Relaxed structures: Fm-3m Pt(111) on C2/m TaSb2(001)

11 cells of Pt(111) on 4 of TaSb2(001), with [2-31] along [010]; the film is strained by +3.9% and −1.9% in the plane and −1.2% along its normal. The learned potential PET-MAD placed the film on the substrate, for up to three pairs of terminations. DFT then relaxed up to 6 Å on each side of the interface, with the rest of the substrate held and the rest of the film rigid, and the same atoms of each slab alone.

The interface (Pt66Sb32Ta16), relaxed in r2SCAN+rVV10:
114
Lattice="-7.3437 0 0 0 -10.2447 0 0 0 40.32" pbc="T T F"
Sb -5.506 -9.776 7.264
Sb -1.835 -9.776 7.264
Sb -7.343 -4.654 7.264
Sb -3.671 -4.654 7.264
Sb -3.672 -7.613 7.922
Sb 0 -7.613 7.922
Sb -5.508 -2.49 7.922
Sb -1.836 -2.49 7.922
Ta -5.506 -8.592 9.941
Ta -1.834 -8.592 9.941
Ta -7.342 -3.47 9.941
Ta -3.67 -3.47 9.941
Sb -5.506 -5.673 10.455
Sb -1.834 -5.673 10.455
Sb -7.342 -0.55 10.455
Sb -3.67 -0.55 10.455
Sb -3.672 -7.899 12.09
Sb 0 -7.899 12.09
Sb -5.508 -2.777 12.09
Sb -1.836 -2.777 12.09
Ta -5.508 -10.092 12.65
Ta -1.836 -10.092 12.65
Ta -3.672 -4.97 12.65
Ta 0 -4.97 12.65
Sb -5.508 -5.861 14.632
Sb -1.836 -5.861 14.632
Sb -3.672 -0.739 14.632
Sb 0 -0.739 14.632
Sb -5.508 -8.605 15.131
Sb -1.836 -8.605 15.131
Sb -3.672 -3.483 15.131
Sb 0 -3.483 15.131
Ta -7.34 -9.494 17.137
Ta -3.668 -9.503 17.13
Ta -5.528 -4.366 17.111
Ta -1.819 -4.368 17.129
Sb -3.691 -6.562 17.546
Sb -5.53 -1.436 17.622
Sb -0.012 -6.563 17.68
Sb -1.824 -1.438 17.685
Sb -3.666 -3.597 19.213
Sb -1.833 -8.768 19.303
Sb -5.485 -8.711 19.308
Sb -7.341 -3.699 19.385
Ta -1.968 -5.892 19.751
Ta -5.406 -5.827 19.763
Ta -7.274 -0.728 19.833
Ta -3.756 -0.741 19.829
Pt -3.11 -3.034 21.738
Pt -2.142 -0.288 21.739
Pt -4.308 -8.814 21.762
Pt -1.656 -7.727 21.779
Pt -3.692 -5.953 21.832
Pt -5.703 -4.119 21.843
Pt -0.428 -2.355 21.809
Pt -5.222 -1.339 21.805
Pt -6.948 -9.5 21.899
Pt -6.329 -6.83 21.925
Pt -1.069 -5.008 21.922
Pt -1.275 -9.329 24.136
Pt -3.286 -7.496 24.105
Pt -2.636 -4.649 24.14
Pt -4.616 -2.792 24.1
Pt -1.942 -1.869 24.07
Pt -6.635 -0.938 24.147
Pt -3.943 -0.032 24.068
Pt -5.912 -8.391 24.185
Pt -0.636 -6.549 24.168
Pt -5.277 -5.597 24.183
Pt -7.284 -3.745 24.177
Pt -2.869 -9.045 26.344
Pt -3.527 -1.573 26.322
Pt -5.529 -9.98 26.365
Pt -0.199 -8.11 26.372
Pt -4.86 -7.166 26.378
Pt -2.224 -6.241 26.366
Pt -6.889 -5.32 26.388
Pt -4.205 -4.358 26.361
Pt -1.538 -3.432 26.359
Pt -6.194 -2.505 26.36
Pt -0.873 -0.664 26.369
Pt -7.128 -9.666 28.568
Pt -4.457 -8.735 28.568
Pt -1.787 -7.804 28.568
Pt -6.46 -6.872 28.568
Pt -3.79 -5.941 28.568
Pt -1.119 -5.01 28.568
Pt -5.793 -4.079 28.568
Pt -3.122 -3.147 28.568
Pt -0.452 -2.216 28.568
Pt -5.125 -1.284 28.568
Pt -2.454 -0.353 28.568
Pt -1.362 -9.367 30.784
Pt -6.036 -8.436 30.784
Pt -3.365 -7.505 30.784
Pt -0.695 -6.573 30.784
Pt -5.368 -5.642 30.784
Pt -2.698 -4.711 30.784
Pt -0.027 -3.78 30.784
Pt -4.7 -2.848 30.784
Pt -2.03 -1.917 30.784
Pt -6.703 -0.985 30.784
Pt -4.033 -0.054 30.784
Pt -5.607 -9.997 33.041
Pt -2.937 -9.066 33.041
Pt -0.266 -8.135 33.041
Pt -4.94 -7.203 33.041
Pt -2.269 -6.272 33.041
Pt -6.942 -5.341 33.041
Pt -4.272 -4.409 33.041
Pt -1.602 -3.478 33.041
Pt -6.275 -2.547 33.041
Pt -3.604 -1.615 33.041
Pt -0.934 -0.684 33.041

The strained slab of Fm-3m Pt(111) alone (Pt66), relaxed in r2SCAN+rVV10:
66
Lattice="-7.3437 0 0 0 -10.2447 0 0 0 25.6" pbc="T T F"
Pt -7.003 -9.611 7.269
Pt -4.333 -8.679 7.268
Pt -1.666 -7.752 7.268
Pt -6.339 -6.819 7.269
Pt -3.667 -5.887 7.269
Pt -0.997 -4.955 7.269
Pt -5.67 -4.025 7.269
Pt -2.999 -3.092 7.269
Pt -0.328 -2.16 7.269
Pt -5.002 -1.23 7.269
Pt -2.331 -0.298 7.269
Pt -3.935 -10.243 9.51
Pt -1.265 -9.312 9.511
Pt -5.938 -8.381 9.51
Pt -3.268 -7.449 9.511
Pt -0.598 -6.518 9.51
Pt -5.272 -5.587 9.51
Pt -2.602 -4.655 9.51
Pt -7.275 -3.724 9.51
Pt -4.604 -2.793 9.51
Pt -1.933 -1.861 9.51
Pt -6.606 -0.929 9.51
Pt -5.53 -9.947 11.707
Pt -2.86 -9.016 11.708
Pt -0.189 -8.084 11.708
Pt -4.862 -7.153 11.708
Pt -2.192 -6.221 11.707
Pt -6.865 -5.29 11.708
Pt -4.195 -4.359 11.707
Pt -1.525 -3.428 11.707
Pt -6.198 -2.497 11.707
Pt -3.528 -1.565 11.707
Pt -0.857 -0.634 11.707
Pt -7.122 -9.655 13.908
Pt -4.452 -8.723 13.908
Pt -1.782 -7.792 13.908
Pt -6.455 -6.861 13.908
Pt -3.784 -5.929 13.908
Pt -1.114 -4.998 13.908
Pt -5.787 -4.067 13.908
Pt -3.117 -3.135 13.908
Pt -0.446 -2.204 13.908
Pt -5.12 -1.273 13.908
Pt -2.449 -0.341 13.908
Pt -1.357 -9.356 16.124
Pt -6.03 -8.424 16.124
Pt -3.36 -7.493 16.124
Pt -0.69 -6.562 16.124
Pt -5.363 -5.63 16.124
Pt -2.692 -4.699 16.124
Pt -0.022 -3.768 16.124
Pt -4.695 -2.836 16.124
Pt -2.025 -1.905 16.124
Pt -6.698 -0.974 16.124
Pt -4.028 -0.042 16.124
Pt -5.602 -9.985 18.381
Pt -2.932 -9.054 18.381
Pt -0.261 -8.123 18.381
Pt -4.934 -7.191 18.381
Pt -2.264 -6.26 18.381
Pt -6.937 -5.329 18.381
Pt -4.267 -4.397 18.381
Pt -1.597 -3.466 18.381
Pt -6.27 -2.535 18.381
Pt -3.599 -1.603 18.381
Pt -0.929 -0.672 18.381
